Relaxed crystal structures

Mg2Cu (P6222), relaxed in r2SCAN:
{"group": "P6_222", "cell": {"a": 5.229, "c": 13.496}, "sites": [["Cu", "3b", 0, 0, 0.5], ["Cu", "3d", 0.5, 0, 0.5], ["Mg", "6f", 0.5, 0, 0.1127], ["Mg", "6i", 0.1664, 0.3328, 0]]}

ScMg5Cu3 (C222), relaxed in r2SCAN:
{"group": "C222", "cell": {"a": 5.267, "b": 9.03, "c": 13.697}, "sites": [["Cu", "2d", 0, 0, 0.5], ["Cu", "2c", 0.5, 0, 0.5], ["Cu", "4i", 0, 0, 0.1643], ["Cu", "4k", 0.25, 0.25, 0.8347], ["Mg", "4j", 0, 0.5, 0.1095], ["Mg", "4k", 0.25, 0.25, 0.4502], ["Sc", "4k", 0.25, 0.25, 0.2262], ["Mg", "4g", 0, 0.1685, 0], ["Mg", "8l", 0.2487, 0.9169, 0.334]]}

Mg5Cu3Al (C222), relaxed in r2SCAN:
{"group": "C222", "cell": {"a": 5.166, "b": 8.82, "c": 13.461}, "sites": [["Cu", "2d", 0, 0, 0.5], ["Cu", "2c", 0.5, 0, 0.5], ["Cu", "4i", 0, 0, 0.1676], ["Cu", "4k", 0.25, 0.25, 0.8328], ["Mg", "4j", 0, 0.5, 0.112], ["Al", "4k", 0.25, 0.25, 0.4561], ["Mg", "4k", 0.25, 0.25, 0.2307], ["Mg", "4g", 0, 0.1671, 0], ["Mg", "8l", 0.2489, 0.9169, 0.3332]]}
